Relaxed surfaces of PbSn3O8 (R-3)

Miller indices refer to the conventional cell with roughly a = 7.3 Å, c = 8.9 Å. A slab's termination, or an adsorbate's site, needn't be the most stable one. Unless it was free, the lattice is the bulk crystal's, which may come from another functional.

A (02-21) slab (32 O, 4 Pb and 12 Sn atoms), relaxed in r2SCAN+rVV10:
48
Lattice="7.2399 0 0 -3.5257 6.3234 0 0 0 25.5426" pbc="T T F"
O 2.996 3.839 7.107
O 0.16 5.154 7.176
O 5.834 0.881 7.413
O 1.762 1.084 7.886
Sn 1.939 5.271 8.094
Pb 3.779 2.242 8.202
O -1.578 3.382 8.161
Sn -0.016 2.031 8.365
Sn -1.373 5.423 8.431
O 3.813 5.654 9.122
O 4.032 0.318 9.296
O 1.202 3.504 9.262
O -0.74 1.729 10.236
O 3.722 2.97 10.303
O -1.133 4.945 10.414
O 1.876 1.143 11.071
Sn 1.857 3.189 11.23
Pb -3.456 6.266 11.239
Sn 3.665 0.07 11.29
Sn -1.748 3.152 11.33
O 1.868 5.242 11.301
O 4.842 1.427 12.334
O 0.055 3.408 12.272
O 4.385 4.523 12.397
O -0.576 5.997 13.146
O 2.493 2.77 13.208
O 0.039 0.789 13.271
Sn 1.842 1.045 14.213
O 1.94 5.278 14.242
Sn 5.477 1.008 14.312
Sn 3.669 4.127 14.253
Pb 0.024 4.255 14.303
O 5.458 3.054 14.471
O -2.298 5.575 15.128
O 3.613 1.227 15.24
O 0.834 2.468 15.306
O 3.302 3.879 16.247
O 6.132 0.693 16.281
O -0.004 4.867 16.421
Sn -2.059 5.098 17.112
Sn 0.11 2.166 17.178
Pb 3.555 1.955 17.34
O 1.672 0.815 17.382
Sn 1.869 5.25 17.449
O -1.668 3.113 17.657
O 1.501 3.316 18.129
O 4.338 0.358 18.435
O 3.649 5.367 18.367

A (0001) slab (32 O, 4 Pb and 12 Sn atoms), relaxed in r2SCAN+rVV10:
48
Lattice="7.3335 0 0 -3.6668 6.351 0 0 0 25.2645" pbc="T T F"
O -0.706 1.808 7.104
O 2.454 4.835 7.104
O -1.748 6.059 7.104
Pb 0 0 7.942
O 3.667 2.117 7.908
O 0 4.234 8.226
Sn 3.467 0.012 8.302
Sn 5.59 2.996 8.302
Sn 1.944 3.343 8.302
O 5.317 0.364 9.159
O 1.324 1.565 9.159
O 4.36 4.422 9.159
O -1.127 2.683 10.214
O 1.907 4.034 10.214
O -0.78 5.986 10.214
O 0 0 11.095
Sn 5.484 1.003 11.127
Sn 1.794 1.1 11.127
O 3.667 2.117 11.112
Sn 3.723 4.247 11.127
Pb 0 4.234 11.27
O 0.725 2.438 12.231
O -1.917 4.504 12.231
O 1.193 5.759 12.231
O 2.474 0.592 13.033
O 5.584 1.847 13.033
O 2.942 3.913 13.033
Pb 3.667 2.117 13.995
Sn -0.056 2.104 14.138
Sn -1.817 5.348 14.138
Sn 1.873 5.251 14.138
O 0 0 14.17
O 0 4.234 14.153
O 4.447 0.365 15.05
O 1.76 2.317 15.05
O 4.794 3.668 15.05
O -0.693 1.929 16.105
O 2.343 4.786 16.105
O -1.65 5.987 16.105
O 3.667 2.117 17.038
Sn 1.723 3.008 16.962
Sn -1.923 3.355 16.962
Sn 0.2 6.339 16.962
Pb 0 0 17.323
O 0 4.234 17.357
O 5.414 0.292 18.161
O 1.213 1.516 18.161
O 4.373 4.543 18.161

A (3-2-12) slab (80 O, 10 Pb and 30 Sn atoms), relaxed in r2SCAN+rVV10:
120
Lattice="7.2399 0 0 -0.1885 17.9244 0 0 0 24.9588" pbc="T T F"
Pb 3.764 6.082 7.108
O 6.5 12.954 7.215
O 3.386 8.536 7.291
O 3.473 17.519 7.458
O 5.967 2.892 7.61
Sn -0.132 14.654 7.8
O 0.137 0.406 7.917
O 4.899 2.006 7.915
O 1.601 15.524 8.029
O -0.084 9.487 8.073
O 4.917 10.994 8.107
O 1.89 2.893 8.196
O 1.725 11.872 8.218
O 1.886 6.539 8.297
Sn 5.237 17.87 8.311
Sn 1.702 8.608 8.431
Sn 5.055 9.022 8.413
O 5.39 7.048 8.482
O 5.673 15.863 8.455
Sn 1.757 17.63 8.453
O 4.116 4.819 8.971
Pb 6.991 11.63 8.96
O 3.745 13.92 9.112
Pb 0.077 2.958 9.283
Sn 3.423 11.904 9.307
Sn 3.523 2.937 9.384
O 2.937 9.804 9.624
O 3.03 0.949 9.742
O -0.084 14.045 9.765
O 7.092 5.064 9.885
O 1.005 7.949 10.211
Sn 1.905 14.81 10.224
O 1.034 16.82 10.161
O 5.6 0.112 10.29
Sn 5.255 5.928 10.261
Sn 1.669 5.952 10.28
Sn 5.18 14.755 10.314
O 5.303 2.874 10.448
O 5.336 9.126 10.404
O 5.25 12.055 10.423
O 3.551 16.019 10.513
O 2.246 3.956 10.735
O 3.481 6.924 10.66
O 2.22 12.833 10.799
O 0.651 1.794 11.043
O 0.496 10.787 10.968
Pb 3.4 8.914 11.547
Sn 7.042 8.949 11.51
Sn 7.05 17.822 11.521
Pb 3.701 -0.001 11.557
O 6.292 7.02 11.706
O 6.255 15.913 11.689
O 4.693 4.968 12.129
O 4.551 13.887 12.091
O 3.469 2.024 12.312
O 1.6 6.005 12.339
O 3.384 10.926 12.295
O 1.659 14.958 12.271
Sn 1.669 2.942 12.479
Sn 5.289 2.942 12.479
Sn 1.574 11.904 12.479
Sn 5.194 11.904 12.479
O 7.108 3.86 12.647
O 1.549 17.803 12.62
O 1.49 8.85 12.688
O 7.005 12.882 12.664
O 5.885 0.915 12.829
O 5.838 9.921 12.868
O 4.133 7.895 13.27
O 4.097 16.788 13.252
Pb 6.876 5.885 13.402
Sn 3.338 5.986 13.438
Sn 3.347 14.859 13.448
Pb 6.989 14.894 13.412
O 2.686 4.09 13.916
O 2.653 13.021 13.991
O 1.091 1.928 14.224
O 0.929 10.975 14.16
O 6.908 16.884 14.299
O 6.838 7.789 14.446
O 5.275 3.01 14.511
O 5.139 11.753 14.535
Sn 5.209 9.053 14.645
O 5.052 14.682 14.555
O 4.977 5.772 14.668
Sn 1.244 8.998 14.735
O 2.144 15.859 14.747
Sn 1.48 17.856 14.679
Sn 5.133 17.88 14.698
O 2.115 6.988 14.798
O 3.485 0.819 15.074
O 0.307 4.935 15.217
O 3.233 9.763 15.194
O 0.212 14.004 15.335
Sn 7.054 2.946 15.574
Pb 3.26 2.925 15.676
Sn 6.966 11.904 15.652
O 6.644 9.888 15.846
O 6.461 1.064 15.988
Pb 3.398 12.178 15.999
Sn 1.392 6.178 16.506
O 4.715 7.945 16.503
Sn 5.333 14.786 16.546
Sn 1.447 15.2 16.528
O 4.999 16.76 16.477
Sn 5.152 5.938 16.647
O 1.424 11.936 16.74
O 1.263 17.269 16.662
O 1.447 2.99 16.763
O 1.548 8.284 16.93
O 5.472 12.814 16.852
O 3.232 14.321 16.886
O 5.678 3.877 17.044
O 3.2 5.477 17.042
Sn 3.281 9.155 17.158
O 4.61 2.991 17.349
O 6.916 6.289 17.5
O 3.888 10.854 17.744
O 7.002 15.272 17.668
Pb 6.624 17.726 17.851

A (11-20) slab (48 O, 6 Pb and 18 Sn atoms), relaxed in r2SCAN+rVV10 with the first 26 atoms held:
72
Lattice="5.1526 0 0 -0.2648 14.4774 0 0 0 25.4203" pbc="T T F"
O 4.258 1.859 10.877
O 4.126 9.097 10.877
O 1.693 7.211 11.36
O 1.56 14.45 11.36
O 0.743 4.297 11.919
O 0.611 11.535 11.919
Sn 2.543 1.81 11.996
Sn 2.477 5.429 11.996
Sn 2.411 9.048 11.996
Sn 2.345 12.668 11.996
O 4.211 6.561 12.074
O 4.079 13.8 12.074
O 3.261 3.647 12.633
O 3.129 10.885 12.633
O 0.828 1.761 13.116
O 0.696 8.999 13.116
Sn 0 0 13.83
O 3.417 1.213 13.83
Pb -0.066 3.619 13.83
O 1.603 6.026 13.83
Sn -0.132 7.239 13.83
O 3.285 8.451 13.83
Pb -0.199 10.858 13.83
O 1.471 13.265 13.83
O 4.192 5.478 14.544
O 4.06 12.717 14.544
O 1.721 3.252 7.371
O 1.897 11.315 7.427
O 3.486 6.399 7.644
O 1.109 8.095 8.031
O 1.286 0.216 8.198
Sn 2.376 9.553 8.339
Sn 2.561 1.759 8.387
O 4.089 3.119 8.437
Sn 2.573 4.755 8.351
O 4.23 10.168 8.419
Sn 2.145 12.926 8.482
O 3.742 0.049 8.565
O 3.443 7.284 8.756
O 0.817 5.268 9.264
O 0.453 12.589 9.499
Pb 0.15 7.406 9.874
O 1.618 2.366 10.132
Pb 0.02 0.016 10.168
Sn 5.063 3.652 10.16
O 3.343 4.814 10.23
O 1.51 9.752 10.195
Sn 4.833 10.86 10.2
O 3.111 12.189 10.156
O 1.641 10.884 15.026
O 1.508 3.772 15.344
O 0.787 7.816 15.506
O 0.713 0.627 15.604
Sn 2.411 9.09 15.604
Sn 2.395 1.766 15.732
O 4.125 2.887 15.688
O 4.207 10.074 15.698
Sn 2.574 5.603 15.773
Sn 2.416 12.684 15.774
O 3.296 7.404 16.382
O 3.199 0.084 16.465
Sn 0.13 3.853 17.08
O 0.907 12.52 17.091
O 1.064 5.737 17.25
O 3.643 4.884 17.422
O 1.472 9.475 17.391
Sn -0.122 10.798 17.396
Pb 0.029 7.634 17.483
O 3.548 12.141 17.474
O 1.384 2.411 17.564
Pb 4.829 14.329 17.707
O 4.253 9.197 18.488
